Relaxed surfaces of CoPd7S2 (P1)

Miller indices refer to the conventional cell with roughly a = 5.1 Å, b = 5.1 Å, c = 5.5 Å, alpha = 90.0°, beta = 90.0°, gamma = 90.0°. A slab's termination, or an adsorbate's site, needn't be the most stable one. Unless it was free, the lattice is the bulk crystal's, which may come from another functional.

A (100) slab (6 Co, 42 Pd and 12 S atoms), relaxed in r2SCAN with the first 20 atoms held:
60
Lattice="5.1349 0 0 -0.1382 11.1686 0 0 0 28.7822" pbc="T T F"
S 5.045 5.531 12.247
S 4.976 11.116 12.247
Pd 3.685 1.777 12.969
Pd 3.616 7.361 12.969
Pd 3.125 4.614 13.326
Pd 3.056 10.198 13.326
Pd 0.588 3.625 13.526
Pd 0.519 9.209 13.526
Co 1.19 0.857 13.941
Co 1.121 6.441 13.941
S 2.406 2.697 14.675
S 2.337 8.282 14.675
Pd 3.986 0.707 15.473
Pd 3.917 6.291 15.473
Pd 4.193 3.499 15.912
Pd 4.123 9.083 15.912
Pd 1.612 4.682 15.986
Pd 1.543 10.266 15.986
Pd 1.295 1.817 16.535
Pd 1.226 7.401 16.535
S 4.95 0.122 7.093
S 4.881 5.706 7.093
Pd 3.688 1.821 8.026
Pd 3.619 7.405 8.026
Pd 2.961 4.743 8.146
Pd 2.892 10.327 8.146
Pd 0.384 3.87 8.395
Pd 0.315 9.455 8.395
Co 1.079 0.931 8.763
Co 1.01 6.515 8.763
S 2.179 2.846 9.378
S 2.11 8.43 9.378
Pd 4.033 0.532 10.377
Pd 3.964 6.116 10.377
Pd 4.063 3.314 10.711
Pd 3.994 8.898 10.711
Pd 1.557 4.668 10.888
Pd 1.488 10.252 10.888
Pd 1.325 1.84 11.359
Pd 1.256 7.424 11.359
S 4.998 5.52 17.34
S 4.928 11.104 17.34
Pd 3.614 1.731 18.16
Pd 3.545 7.315 18.16
Pd 3.046 4.605 18.424
Pd 2.977 10.189 18.424
Pd 0.514 3.583 18.541
Pd 0.445 9.168 18.541
Co 1.07 0.885 19.054
Co 1.001 6.469 19.054
S 2.272 2.698 19.784
S 2.203 8.282 19.784
Pd 4.289 0.249 20.67
Pd 4.22 5.833 20.67
Pd 4.226 3.015 20.856
Pd 1.597 4.607 20.897
Pd 4.156 8.6 20.856
Pd 1.527 10.191 20.897
Pd 1.432 1.644 21.556
Pd 1.362 7.228 21.556

A (100) slab (6 Co, 42 Pd and 12 S atoms, net moment 0.1 μB), relaxed in r2SCAN with the first 24 atoms held:
60
Lattice="5.1349 0 0 -0.1382 11.1686 0 0 0 29.6013" pbc="T T F"
S -0.059 5.568 12.247
S -0.128 11.152 12.247
Pd 3.716 1.814 12.969
Pd 3.646 7.398 12.969
Pd 3.156 4.651 13.326
Pd 3.087 10.235 13.326
Pd 0.619 3.662 13.526
Pd 0.55 9.246 13.526
Co 1.221 0.894 13.941
Co 1.152 6.478 13.941
S 2.437 2.734 14.675
S 2.367 8.318 14.675
Pd 4.017 0.744 15.473
Pd 3.948 6.328 15.473
Pd 4.223 3.535 15.912
Pd 4.154 9.12 15.912
Pd 1.643 4.719 15.986
Pd 1.574 10.303 15.986
Pd 1.326 1.853 16.535
Pd 1.257 7.438 16.535
S 5.045 5.531 17.354
S 4.976 11.116 17.354
Pd 3.685 1.777 18.076
Pd 3.616 7.361 18.076
S 4.918 0.164 7.129
Pd 3.648 7.369 8
Pd 3.673 1.887 8.078
Pd 2.739 4.849 8.248
Pd 2.943 10.31 8.194
Pd 0.389 9.401 8.291
Pd 0.134 4.193 8.467
Co 1.065 0.866 8.795
Co 0.947 6.633 8.775
S 1.941 2.906 9.222
S 2.161 8.386 9.353
Pd 4.025 6.079 10.345
Pd 4.003 0.529 10.402
Pd 3.908 3.283 10.663
Pd 4.033 8.875 10.654
Pd 1.478 10.25 10.846
Pd 1.54 4.701 10.887
Pd 1.304 1.849 11.33
Pd 1.31 7.453 11.403
Pd 3.123 4.633 18.406
Pd 3.091 10.185 18.449
Pd 0.625 3.57 18.589
Pd 0.579 9.161 18.627
Co 1.22 0.803 19.034
Co 1.037 6.507 19.065
S 2.45 2.755 19.869
S 2.412 8.161 19.931
Pd 3.798 0.823 20.629
Pd 3.901 6.365 20.636
Pd 4.239 3.68 20.89
Pd 1.57 4.767 20.924
Pd 4.194 9.17 21.026
Pd 1.599 10.198 21.054
Pd 1.105 1.794 21.467
Pd 1.139 7.352 21.585
S 4.96 11.041 22.245

A (1-10) slab (6 Co, 42 Pd and 12 S atoms), relaxed in r2SCAN with the first 20 atoms held:
60
Lattice="9.0668 0 0 2.3101 8.894 0 0 0 24.2336" pbc="T T F"
Pd 8.146 0.431 10.772
Pd 4.388 1.015 10.817
Pd 4.767 4.878 10.772
Pd 10.077 5.462 10.817
Pd 6.519 2.767 11.395
Pd 3.14 7.214 11.395
Pd 2.629 3.099 11.454
Pd 8.318 7.546 11.454
Pd 9.096 2.435 12.459
Pd 5.717 6.882 12.459
Co 2.282 0.618 12.568
Co 7.97 5.065 12.568
S 4.496 0.008 12.925
S 0.098 0.083 12.901
S 5.787 4.53 12.901
S 10.184 4.455 12.925
Pd 6.675 0.685 13.322
Pd 3.297 5.132 13.322
Pd 4.605 2.615 13.462
Pd 10.294 7.062 13.462
Pd 1.618 2.443 7.391
Pd 7.307 6.89 7.391
Pd 7.41 3.561 7.507
Pd 4.032 8.008 7.507
Pd 3.86 0.657 7.746
Pd 9.549 5.104 7.746
Pd 8.697 0.791 7.985
Pd 5.319 5.238 7.985
Pd 6.179 0.058 8.852
Co 5.207 2.861 8.944
Pd 2.801 4.505 8.852
Co 10.895 7.308 8.944
S 3.093 2.256 9.122
S 8.782 6.703 9.122
S 7.25 2.087 9.214
S 3.871 6.534 9.214
Pd 9.254 3.073 9.767
Pd 5.876 7.52 9.767
Pd 1.682 0.685 9.968
Pd 7.37 5.132 9.968
Pd 1.971 2.806 14.525
Pd 7.659 7.253 14.525
Pd 7.158 3.204 14.573
Pd 3.78 7.651 14.573
Pd 3.603 0.594 14.959
Pd 8.829 0.937 14.991
Pd 9.291 5.041 14.959
Pd 5.45 5.384 14.991
Co 4.624 2.947 16.004
Co 10.312 7.394 16.004
Pd 6.231 0.698 16.117
Pd 2.852 5.145 16.117
Pd 9.132 2.956 16.778
Pd 5.754 7.403 16.778
Pd 1.721 0.695 16.856
S 2.485 2.903 16.851
S 6.744 2.873 16.909
Pd 7.409 5.142 16.856
S 3.366 7.32 16.909
S 8.173 7.35 16.851

A (01-1) slab (6 Co, 42 Pd and 12 S atoms), relaxed in r2SCAN with the first 20 atoms held:
60
Lattice="9.1464 0 0 3.3633 8.4199 0 0 0 25.2414" pbc="T T F"
Pd 7.176 0.307 10.943
Pd 4.285 4.517 10.943
Pd 6.874 3.651 11.725
Pd 3.983 7.861 11.725
Pd 4.914 1.66 11.993
Pd 2.176 3.008 12.04
Pd 11.168 5.869 11.993
Pd 8.43 7.218 12.04
Pd 8.762 1.903 12.666
Pd 5.87 6.113 12.666
Pd 2.781 0.464 13.208
Pd 9.035 4.674 13.208
Pd 4.42 3.856 13.73
Pd 10.675 8.065 13.73
S 0.544 0.26 14.013
S 5.113 0.408 13.962
S 6.799 4.47 14.013
S 2.221 4.618 13.962
Co 6.511 2.233 14.298
Co 3.62 6.443 14.298
Pd 9.827 2.451 7.509
Pd 6.935 6.66 7.509
Pd 3.232 1.127 8.067
Pd 7.399 3.731 8.111
Pd 9.487 5.337 8.067
Pd 4.507 7.941 8.111
Pd 7.731 0.777 8.229
Pd 4.84 4.987 8.229
Pd 2.386 3.821 9.059
Pd 8.641 8.031 9.059
Pd 5.405 2.393 9.347
Pd 11.659 6.603 9.347
S 7.713 2.331 9.894
S 4.821 6.541 9.894
Pd 0.812 1.563 10.014
Pd 7.067 5.773 10.014
S 3.257 2.036 10.167
S 9.511 6.246 10.167
Co 9.237 4.036 10.55
Co 6.345 8.246 10.55
Pd 1.431 2.61 14.755
Pd 7.685 6.82 14.755
Pd 4.066 1.716 15.52
Pd 10.321 5.926 15.52
Pd 8.203 3.933 15.765
Pd 5.311 8.143 15.765
Pd 8.469 1.118 15.912
Pd 5.577 5.328 15.912
Pd 3.124 4.151 16.538
Pd 9.379 8.361 16.538
Pd 6.194 2.655 17.094
Pd 3.303 6.865 17.094
Pd 1.637 1.968 17.489
Pd 7.892 6.178 17.489
Co 3.653 0.222 17.622
Co 9.908 4.432 17.622
S 8.529 2.645 17.768
S 5.637 6.855 17.768
S 3.983 2.421 17.875
S 10.238 6.631 17.875

A (010) slab (6 Co, 42 Pd and 12 S atoms), relaxed in r2SCAN with the first 24 atoms held:
60
Lattice="7.541 0 0 -0.6769 7.5646 0 0 0 29.6832" pbc="T T F"
S 0.005 0.069 12.274
S 3.437 3.851 12.274
Pd 7.001 2.304 12.937
Pd 2.892 6.086 12.937
Co 1.806 0.704 13.507
Co 5.238 4.486 13.507
Pd 4.267 1.963 13.639
Pd 0.158 5.745 13.639
Pd 1.889 3.402 13.988
Pd 5.321 7.184 13.988
S 3.64 0.002 14.749
S 7.072 3.784 14.749
Pd 0.018 1.497 15.485
Pd 3.45 5.279 15.485
Pd 5.222 3.157 16.006
Pd 1.113 6.94 16.006
Pd 2.695 1.943 16.31
Pd 6.127 5.726 16.31
Pd 5.043 0.376 16.554
Pd 0.934 4.158 16.554
S 7.478 0.089 17.409
S 3.369 3.871 17.409
Pd 6.933 2.324 18.071
Pd 2.824 6.106 18.071
S 3.533 3.816 7.122
Pd 6.804 1.853 7.801
Pd 2.643 5.837 7.835
Co 5.081 4.575 8.529
Co 1.546 0.744 8.604
Pd 4.046 2.07 8.58
Pd 1.591 3.34 8.556
Pd -0.12 5.902 8.814
Pd 5.016 7.116 8.828
S 6.968 3.614 9.23
S 2.81 7.543 9.312
Pd 7.281 1.309 10.36
Pd 3.157 5.08 10.359
Pd 5.26 3.24 10.906
Pd 1.166 7.026 10.965
Pd 2.317 2.199 11.195
Pd 0.451 4.28 11.229
Pd 4.588 0.532 11.29
Pd 5.732 5.928 11.294
Pd 4.181 1.804 18.722
Co 5.101 4.484 18.698
Co 1.661 0.685 18.752
Pd 0.089 5.599 18.809
Pd 1.895 3.419 19.077
Pd 5.309 7.168 19.087
S 6.864 3.724 20.011
S 2.731 7.489 20.03
Pd -0.121 1.553 20.728
Pd 3.294 5.299 20.688
Pd 4.888 3.117 21.01
Pd 2.587 1.862 21.194
Pd 0.86 6.859 21.203
Pd 5.97 5.559 21.326
Pd 0.927 4.108 21.533
Pd 5.025 0.344 21.597
S 6.502 7.514 22.402

A (101) slab (4 Co, 28 Pd and 8 S atoms, net moment 0.3 μB), relaxed in r2SCAN with the first 16 atoms held:
40
Lattice="5.1349 0 0 -0.0382 7.5947 0 0 0 28.7791" pbc="T T F"
S 5.076 0.629 11.23
Pd 1.288 2.591 11.906
Pd 4.185 4.255 12.576
Pd 3.646 1.498 12.995
Co 1.152 0.164 13.096
Pd 1.605 5.081 13.426
Pd 3.91 6.617 14.129
Pd 0.55 2.492 14.65
S 2.367 1.032 14.877
S 5.007 4.762 14.985
Pd 3.087 3.358 15.167
Pd 1.219 6.724 15.661
Pd 4.154 0.794 16.331
Pd 3.577 5.631 16.75
Co 1.083 4.297 16.852
Pd 1.574 1.62 17.181
S 2.463 0.388 7.439
Pd 0.648 1.902 7.427
S -0.016 4.148 7.462
Pd 3.226 2.608 7.72
Pd 1.27 6.061 8.09
Pd 4.254 0.04 8.827
Pd 3.7 4.936 9.157
Co 1.193 3.66 9.332
Pd 1.718 0.878 9.719
Pd 4.001 2.492 10.38
Pd 0.582 5.943 10.884
S 2.415 4.493 11.083
Pd 3.128 6.793 11.425
Pd 4.048 3.014 17.898
Pd 0.487 6.837 18.337
S 2.219 5.306 18.636
Pd 3.091 0.041 18.789
S 4.919 1.421 19.422
Pd 1.287 3.328 19.456
Pd 4.158 5.013 19.833
Co 1.531 0.946 20.613
Pd 3.551 2.527 20.795
Pd 1.586 5.966 20.778
Pd 4.272 7.423 21.169
